Relaxed structures: Im-3m W(100) on Pnma Co2Si(100)

5 cells of W(100) on 2 of Co2Si(100), with [012] along [001]; the film is strained by +3.6% and −1.1% in the plane and −0.7% along its normal. The learned potential PET-MAD placed the film on the substrate, for up to three pairs of terminations. DFT then relaxed up to 6 Å on each side of the interface, with the rest of the substrate held and the rest of the film rigid, and the same atoms of each slab alone.

The interface (Co40Si20W40), relaxed in r2SCAN+rVV10:
100
Lattice="0 6.9824 0 -7.3186 0 0 0 0 38.4" pbc="T T F"
Co -6.405 0.477 7.632
Co -2.746 0.477 7.632
Si -6.402 2.716 7.759
Si -2.743 2.716 7.759
Si -4.576 6.288 8.22
Si -0.916 6.288 8.22
Co -4.572 3.939 8.368
Co -0.913 3.939 8.368
Co -4.575 1.61 8.869
Co -0.915 1.61 8.869
Co -6.405 5.402 9.215
Co -2.745 5.402 9.215
Si -6.403 0.704 9.975
Si -2.744 0.704 9.975
Co -6.404 3.042 9.982
Co -2.745 3.042 9.982
Si -4.573 4.23 10.581
Si -0.914 4.23 10.581
Co -4.575 6.541 10.619
Co -0.916 6.541 10.619
Co -4.574 1.945 11.291
Co -0.915 1.945 11.291
Co -6.404 5.035 11.651
Co -2.745 5.035 11.651
Co -6.404 0.446 12.27
Co -2.745 0.446 12.27
Si -6.403 2.755 12.42
Si -2.744 2.755 12.42
Si -4.574 6.244 12.901
Si -0.915 6.244 12.901
Co -4.574 3.944 13.028
Co -0.915 3.944 13.028
Co -4.583 1.517 13.698
Co -0.915 1.531 13.674
Co -2.746 5.45 14.04
Co -6.399 5.441 14.065
Co -6.422 3.021 14.698
Co -2.757 3.024 14.72
Si -6.4 0.744 14.831
Si -2.754 0.736 14.779
Si -4.596 4.201 15.275
Si -0.907 4.228 15.255
Co -4.577 6.516 15.407
Co -0.9 6.545 15.35
Co -0.945 1.937 16.106
Co -4.637 2.007 16.183
Co -2.77 5.004 16.375
Co -6.363 4.962 16.491
Co -2.763 0.4 16.991
Co -6.36 0.469 17.122
Si -2.88 2.791 17.307
Si -6.479 2.669 17.426
Si -0.977 6.264 17.539
Co -0.941 3.937 17.581
Si -4.555 5.95 17.582
Co -1.047 1.646 18.594
Co -4.868 3.629 18.573
Co -4.179 1.002 18.747
Co -2.698 4.964 18.788
Co -6.601 5.764 18.863
W -6.205 1.294 19.863
W -0.193 3.888 19.926
W -3.034 2.757 19.985
W -1.739 6.821 19.986
W -4.598 5.574 20.124
W -0.966 1.955 21.544
W -5.338 3.378 21.506
W -6.843 6.175 21.543
W -3.883 0.652 21.55
W -2.397 4.789 21.591
W -6.091 1.294 23.096
W -3.144 2.7 23.119
W -0.219 4.076 23.105
W -4.616 5.489 23.137
W -1.686 6.877 23.125
W -3.888 0.601 24.691
W -0.96 1.994 24.684
W -5.351 3.39 24.684
W -2.419 4.787 24.696
W -6.815 6.181 24.689
W -6.082 1.296 26.27
W -3.155 2.693 26.27
W -0.227 4.089 26.27
W -4.618 5.486 26.27
W -1.691 6.882 26.27
W -3.886 0.599 27.797
W -0.959 1.995 27.797
W -5.35 3.392 27.797
W -2.422 4.788 27.797
W -6.814 6.185 27.797
W -6.08 1.298 29.442
W -3.152 2.695 29.442
W -0.225 4.091 29.442
W -4.616 5.488 29.442
W -1.688 6.884 29.442
W -3.878 0.596 30.808
W -0.951 1.993 30.808
W -5.342 3.389 30.808
W -2.415 4.786 30.808
W -6.806 6.182 30.808

The strained slab of Im-3m W(100) alone (W40), relaxed in r2SCAN+rVV10:
40
Lattice="0 6.9824 0 -7.3186 0 0 0 0 24" pbc="T T F"
W -6.406 1.345 6.624
W -0.001 4.03 6.624
W -4.905 5.555 6.63
W -1.507 6.805 6.631
W -3.204 2.69 6.673
W -3.93 0.6 8.021
W -2.478 4.778 8.023
W -1.071 1.995 8.072
W -5.336 3.381 8.072
W -6.864 6.179 8.111
W -6.136 1.289 9.673
W -3.204 2.689 9.699
W -0.271 4.088 9.673
W -4.653 5.479 9.682
W -1.755 6.881 9.683
W -3.937 0.599 11.219
W -1.012 1.983 11.214
W -5.394 3.394 11.214
W -2.469 4.779 11.219
W -6.862 6.18 11.224
W -6.131 1.292 12.817
W -3.204 2.689 12.817
W -0.277 4.085 12.817
W -4.668 5.481 12.817
W -1.74 6.878 12.817
W -3.935 0.594 14.343
W -1.008 1.991 14.343
W -5.399 3.387 14.343
W -2.472 4.784 14.343
W -6.863 6.18 14.343
W -6.129 1.294 15.989
W -3.201 2.69 15.989
W -0.274 4.087 15.989
W -4.665 5.483 15.989
W -1.738 6.88 15.989
W -3.928 0.592 17.354
W -1 1.988 17.354
W -5.391 3.385 17.354
W -2.464 4.781 17.354
W -6.855 6.178 17.354

The interface (Co40Si20W40), relaxed in r2SCAN+rVV10:
100
Lattice="0 6.9824 0 -7.3186 0 0 0 0 38.4" pbc="T T F"
Co -6.401 5.004 7.468
Co -2.742 5.004 7.468
Co -6.402 0.459 8.04
Co -2.743 0.459 8.04
Si -6.403 2.738 8.046
Si -2.744 2.738 8.046
Si -4.572 6.22 8.381
Si -0.913 6.22 8.381
Co -4.573 3.953 8.733
Co -0.914 3.953 8.733
Co -4.573 1.607 9.215
Co -0.914 1.607 9.215
Co -6.403 5.461 9.679
Co -2.744 5.461 9.679
Co -6.404 3.062 10.334
Co -2.745 3.062 10.334
Si -6.402 0.756 10.391
Si -2.743 0.756 10.391
Si -4.574 4.227 10.97
Si -0.914 4.227 10.97
Co -4.574 6.537 11
Co -0.915 6.537 11
Co -4.575 1.944 11.658
Co -0.915 1.944 11.658
Co -6.404 5.034 12.053
Co -2.744 5.034 12.053
Co -6.404 0.453 12.665
Co -2.744 0.453 12.665
Si -6.404 2.753 12.793
Si -2.744 2.753 12.793
Si -4.574 6.244 13.285
Si -0.915 6.244 13.285
Co -4.577 3.94 13.399
Co -0.913 3.941 13.428
Co -4.572 1.526 14.039
Co -0.921 1.526 14.067
Co -2.744 5.446 14.448
Co -6.388 5.451 14.444
Co -6.416 3.026 15.092
Co -2.746 3.034 15.079
Si -6.38 0.733 15.154
Si -2.757 0.743 15.197
Si -4.567 4.24 15.625
Si -0.941 4.216 15.698
Co -0.911 6.553 15.724
Co -4.543 6.518 15.813
Co -4.584 1.947 16.436
Co -0.976 1.981 16.528
Co -6.473 5.008 16.81
Co -2.758 5.027 16.906
Co -6.282 0.366 17.39
Co -2.688 0.501 17.498
Si -6.527 2.677 17.583
Si -2.808 2.812 17.665
Si -0.868 6.074 17.845
Co -4.747 3.934 17.96
Si -4.449 6.211 18.088
Co -1.034 3.854 18.604
Co -4.57 1.733 18.862
Co -0.507 1.031 19.046
W -2.526 1.597 20.144
W -6.625 3.082 20.137
W -3.953 4.404 20.076
W -5.492 0.064 20.212
W -1.069 5.799 20.29
W -0.257 0.915 21.735
W -4.64 2.255 21.705
W -1.711 3.657 21.684
W -3.192 6.476 21.721
W -6.126 5.073 21.779
W -5.386 0.178 23.317
W -2.45 1.589 23.289
W -6.831 2.979 23.29
W -3.896 4.366 23.299
W -1 5.773 23.33
W -0.251 0.885 24.866
W -4.637 2.284 24.861
W -1.713 3.678 24.863
W -6.111 5.073 24.879
W -3.183 6.474 24.867
W -5.375 0.186 26.453
W -2.447 1.582 26.453
W -6.838 2.979 26.453
W -3.911 4.375 26.453
W -0.984 5.772 26.453
W -0.251 0.884 27.979
W -4.642 2.281 27.979
W -1.715 3.677 27.979
W -6.106 5.074 27.979
W -3.179 6.47 27.979
W -5.372 0.187 29.625
W -2.445 1.584 29.625
W -6.836 2.98 29.625
W -3.909 4.377 29.625
W -0.981 5.773 29.625
W -0.244 0.882 30.99
W -4.635 2.278 30.99
W -1.707 3.675 30.99
W -6.098 5.071 30.99
W -3.171 6.468 30.99

The interface (Co40Si20W40), relaxed in r2SCAN+rVV10:
100
Lattice="0 6.9824 0 -7.3186 0 0 0 0 38.4" pbc="T T F"
Co -4.568 1.783 7.541
Co -0.908 1.783 7.541
Co -6.397 5.115 7.862
Co -2.738 5.115 7.862
Si -6.4 2.857 8.395
Si -2.74 2.857 8.395
Co -6.402 0.519 8.614
Co -2.743 0.519 8.614
Si -4.572 6.232 8.734
Si -0.913 6.232 8.734
Co -4.571 3.977 9.153
Co -0.912 3.977 9.153
Co -4.573 1.551 9.821
Co -0.913 1.551 9.821
Co -6.407 5.492 10.145
Co -2.747 5.492 10.145
Co -6.405 3.064 10.757
Co -2.745 3.064 10.757
Si -6.403 0.76 10.959
Si -2.744 0.76 10.959
Si -4.574 4.223 11.418
Si -0.915 4.223 11.418
Co -4.575 6.527 11.523
Co -0.916 6.527 11.523
Co -4.575 1.975 12.181
Co -0.916 1.975 12.181
Co -6.406 5.023 12.537
Co -2.746 5.023 12.537
Co -6.404 0.453 13.179
Co -2.744 0.453 13.179
Si -6.404 2.753 13.306
Si -2.744 2.753 13.306
Si -4.576 6.247 13.792
Si -0.916 6.239 13.768
Co -4.574 3.943 13.917
Co -0.913 3.948 13.935
Co -4.566 1.522 14.549
Co -0.92 1.528 14.568
Co -6.389 5.455 14.944
Co -2.761 5.457 14.936
Co -6.423 3.049 15.588
Co -2.735 3.038 15.601
Si -6.379 0.746 15.692
Si -2.765 0.732 15.704
Si -4.582 4.241 16.162
Si -0.91 4.224 16.224
Co -0.896 6.535 16.194
Co -4.588 6.524 16.369
Co -4.559 1.924 16.941
Co -0.919 1.936 17.011
Co -2.701 5.05 17.349
Co -6.403 5.069 17.417
Co -2.908 0.448 18.003
Co -6.37 0.501 18.012
Si -6.407 2.745 17.979
Si -2.625 2.76 18.138
Si -1.059 6.428 18.351
Co -4.46 3.743 18.455
Si -4.684 5.981 18.643
Co -0.815 4.106 18.818
W -4.235 1.069 19.99
W -1.047 1.959 19.956
W -2.712 5.105 20.067
W -5.848 3.817 20.226
W -6.896 6.315 20.189
W -1.972 0.151 21.619
W -3.441 3.003 21.578
W -6.36 1.579 21.661
W -0.631 4.314 21.66
W -4.825 5.825 21.668
W -4.151 0.908 23.207
W -1.263 2.25 23.193
W -5.63 3.678 23.226
W -2.705 5.065 23.23
W -7.088 6.449 23.226
W -1.98 0.176 24.773
W -6.372 1.578 24.776
W -3.447 2.977 24.768
W -0.531 4.358 24.771
W -4.905 5.775 24.775
W -4.174 0.879 26.362
W -1.247 2.275 26.362
W -5.638 3.672 26.362
W -2.711 5.068 26.362
W -7.102 6.465 26.362
W -1.978 0.181 27.888
W -6.37 1.577 27.888
W -3.442 2.974 27.888
W -0.515 4.37 27.888
W -4.906 5.767 27.888
W -4.172 0.88 29.534
W -1.244 2.277 29.534
W -5.636 3.673 29.534
W -2.708 5.07 29.534
W -7.099 6.466 29.534
W -1.971 0.179 30.899
W -6.362 1.575 30.899
W -3.434 2.972 30.899
W -0.507 4.368 30.899
W -4.898 5.765 30.899
